Relaxed surfaces of CrCoAl2 (P4/mmm)

Miller indices refer to the conventional cell with roughly a = 2.8 Å, c = 6.0 Å. A slab's termination, or an adsorbate's site, needn't be the most stable one. Unless it was free, the lattice is the bulk crystal's, which may come from another functional.

A (102) slab (40 Al, 20 Co and 20 Cr atoms), relaxed in PBEsol:
80
Lattice="8.8001 0 0 -3.7644 10.8783 0 0 0 22.7752" pbc="T T F"
Al 8.308 1.345 6.74
Al 7.367 4.065 6.74
Al 6.426 6.784 6.74
Al 5.485 9.504 6.74
Co 6.12 2.111 7.35
Co 5.179 4.83 7.35
Co 4.238 7.55 7.35
Co 3.297 10.269 7.35
Al 4.742 0.111 7.394
Cr 2.052 0.703 7.421
Al 3.801 2.831 7.394
Cr 1.111 3.423 7.421
Al 2.86 5.55 7.394
Cr 0.17 6.142 7.421
Al 1.919 8.27 7.394
Cr -0.771 8.862 7.421
Cr 0.652 0.218 8.892
Cr -0.289 2.938 8.892
Cr -1.23 5.657 8.892
Cr -2.171 8.377 8.892
Al 6.83 0.834 9.205
Al 5.889 3.553 9.204
Al 4.948 6.273 9.205
Al 4.006 8.992 9.204
Co 4.465 1.538 9.539
Al 2.158 2.262 9.468
Co 3.524 4.258 9.539
Al 1.217 4.982 9.468
Co 2.583 6.977 9.539
Al 0.275 7.701 9.468
Co 1.642 9.697 9.539
Al -0.666 10.421 9.468
Al 0.012 1.52 11.168
Al -0.929 4.239 11.168
Al -1.87 6.959 11.168
Al -2.811 9.678 11.168
Co 2.37 0.813 11.368
Cr 6.3 2.173 11.368
Co 1.429 3.533 11.368
Cr 5.359 4.892 11.368
Co 0.488 6.252 11.368
Cr 4.417 7.612 11.368
Co -0.453 8.972 11.368
Cr 3.476 10.331 11.368
Al 4.728 0.106 11.568
Al 3.787 2.826 11.568
Al 2.846 5.546 11.568
Al 1.905 8.265 11.568
Co 0.275 0.088 13.196
Co -0.666 2.807 13.196
Co -1.607 5.527 13.196
Co -2.548 8.247 13.196
Al 1.642 2.083 13.267
Al 0.7 4.803 13.267
Al -0.241 7.523 13.267
Al -1.182 10.242 13.267
Al 6.711 0.792 13.531
Al 5.77 3.512 13.531
Al 4.828 6.232 13.531
Al 3.887 8.951 13.531
Cr 4.088 1.408 13.844
Cr 3.147 4.127 13.844
Cr 2.206 6.847 13.844
Cr 1.265 9.566 13.844
Cr 2.688 0.923 15.314
Al -0.002 1.515 15.341
Cr 1.747 3.643 15.314
Al -0.943 4.234 15.341
Cr 0.806 6.362 15.314
Al -1.884 6.954 15.341
Cr -0.135 9.082 15.314
Al -2.825 9.674 15.341
Co 6.479 2.235 15.386
Co 5.538 4.955 15.386
Co 4.597 7.674 15.386
Co 3.656 10.394 15.386
Al 5.232 0.281 15.996
Al 4.291 3 15.996
Al 3.35 5.72 15.996
Al 2.409 8.44 15.996

A (110) slab (24 Al, 12 Co and 12 Cr atoms), relaxed in PBEsol:
48
Lattice="4.0698 0 0 0 12.0055 0 0 0 24.4545" pbc="T T F"
Al 2.035 1.721 6.981
Al 2.035 4.281 6.982
Al 2.035 7.725 6.982
Al 2.035 10.284 6.981
Cr 0 0 7.307
Co 0 3.001 7.281
Cr 0 6.003 7.307
Co 0 9.005 7.281
Cr 2.035 0 8.938
Cr 2.035 6.003 8.937
Al 0 1.654 9.233
Co 2.035 3.001 9.197
Al 0 4.348 9.233
Al 0 7.657 9.233
Co 2.035 9.005 9.197
Al 0 10.352 9.233
Al 2.035 1.617 11.155
Al 2.035 4.385 11.154
Al 2.035 7.62 11.154
Al 2.035 10.388 11.155
Cr 0 0 11.298
Co 0 3.001 11.254
Cr 0 6.003 11.297
Co 0 9.004 11.254
Cr 2.035 0 13.157
Co 2.035 3.002 13.201
Cr 2.035 6.003 13.157
Co 2.035 9.004 13.201
Al 0 1.617 13.301
Al 0 4.386 13.3
Al 0 7.62 13.3
Al 0 10.388 13.301
Al 2.035 1.654 15.222
Al 2.035 4.349 15.221
Al 2.035 7.657 15.221
Al 2.035 10.351 15.222
Co 0 3.002 15.257
Co 0 9.004 15.257
Cr 0 0 15.517
Cr 0 6.003 15.516
Cr 2.035 0 17.147
Cr 2.035 6.003 17.148
Co 2.035 3.002 17.174
Co 2.035 9.004 17.174
Al 0 1.722 17.473
Al 0 4.282 17.473
Al 0 7.724 17.473
Al 0 10.283 17.473

A (101) slab (32 Al, 16 Co and 16 Cr atoms), relaxed in PBEsol:
64
Lattice="5.7556 0 0 0 13.3139 0 0 0 24.66" pbc="T T F"
Cr 0 13.093 7.425
Cr 2.878 13.092 7.426
Al 1.439 10.852 7.471
Al 4.317 10.852 7.471
Al 1.439 4.582 7.896
Al 4.317 4.582 7.896
Co 0 9.318 8.522
Co 2.878 9.319 8.522
Co 0 2.846 8.569
Co 2.878 2.846 8.569
Al 1.439 7.45 8.942
Al 4.317 7.45 8.942
Al 1.439 1.035 9.183
Al 4.317 1.035 9.183
Cr 0 12.128 9.438
Cr 2.878 12.128 9.438
Cr 0 5.453 9.841
Cr 2.878 5.453 9.841
Al 1.439 9.976 10.275
Al 4.317 9.976 10.275
Al 1.439 3.37 10.415
Al 4.317 3.37 10.415
Co 0 8.06 10.976
Co 2.878 8.06 10.976
Co 0 1.506 11.128
Co 2.878 1.506 11.128
Al 1.439 12.903 11.611
Al 4.317 12.903 11.611
Al 1.439 6.277 11.816
Al 4.317 6.277 11.816
Cr 0 10.806 12.278
Cr 2.878 10.806 12.278
Cr 0 4.188 12.382
Cr 2.878 4.188 12.382
Al 1.439 8.717 12.844
Al 4.317 8.717 12.844
Al 1.439 2.091 13.049
Al 4.317 2.091 13.049
Co 0 0.175 13.532
Co 2.878 0.175 13.532
Co 0 6.935 13.684
Co 2.878 6.935 13.684
Al 1.439 11.625 14.245
Al 4.317 11.625 14.245
Al 1.439 5.018 14.385
Al 4.317 5.018 14.385
Cr 0 9.541 14.819
Cr 2.878 9.541 14.819
Cr 0 2.866 15.222
Cr 2.878 2.866 15.221
Al 1.439 0.646 15.477
Al 4.317 0.646 15.477
Al 1.439 7.544 15.718
Al 4.317 7.544 15.718
Co 0 5.676 16.138
Co 2.878 5.676 16.138
Co 0 12.149 16.091
Co 2.878 12.149 16.091
Al 1.439 10.413 16.764
Al 4.317 10.413 16.764
Cr 0 1.902 17.234
Cr 2.878 1.902 17.234
Al 1.439 4.142 17.189
Al 4.317 4.142 17.189

A (103) slab (28 Al, 14 Co and 14 Cr atoms, net moment 2.4 μB), relaxed in PBEsol with the first 20 atoms held:
56
Lattice="5.7556 0 0 0 10.5152 0 0 0 25.2587" pbc="T T F"
Co 0 5.138 10.723
Co 2.878 5.142 10.729
Al 1.439 7.101 11.026
Al 4.317 7.101 11.026
Cr 0 9.216 11.547
Cr 2.878 9.216 11.547
Al 1.439 0.816 12.069
Al 4.317 0.816 12.069
Co 0 2.779 12.372
Co 2.878 2.775 12.366
Al 1.439 4.739 12.669
Al 4.317 4.739 12.669
Cr 0 6.854 13.19
Cr 2.878 6.854 13.19
Al 1.439 8.968 13.711
Al 4.317 8.968 13.711
Co 0 0.413 14.009
Co 2.878 0.417 14.015
Al 1.439 2.376 14.312
Al 4.317 2.376 14.312
Al 1.442 7.956 7.195
Al 4.314 7.956 7.195
Al 1.437 1.155 7.383
Al 4.318 1.155 7.383
Co 0 9.786 7.576
Co 2.878 9.79 7.58
Cr 0 3.168 8.369
Cr 2.878 3.171 8.366
Al 1.438 5.419 8.686
Al 4.317 5.419 8.686
Co 0 7.383 9.056
Co 2.878 7.383 9.06
Al 1.436 9.426 9.444
Al 4.32 9.426 9.444
Cr 0 1.163 9.731
Cr 2.878 1.163 9.726
Al 1.438 3.212 10.487
Al 4.317 3.212 10.487
Cr 0 4.479 14.912
Cr 2.878 4.477 14.915
Al 1.44 6.651 15.352
Al 4.316 6.651 15.352
Co 0 8.624 15.644
Co 2.878 8.623 15.64
Al 1.438 0.04 15.909
Al 4.318 0.04 15.909
Cr 0 2.176 16.568
Cr 2.878 2.18 16.562
Al 1.438 4.38 17.245
Al 4.318 4.38 17.245
Co 0 6.304 17.201
Co 2.878 6.305 17.201
Al 1.44 8.216 17.68
Al 4.316 8.216 17.68
Cr 0 0.014 18.056
Cr 2.878 0.023 18.052
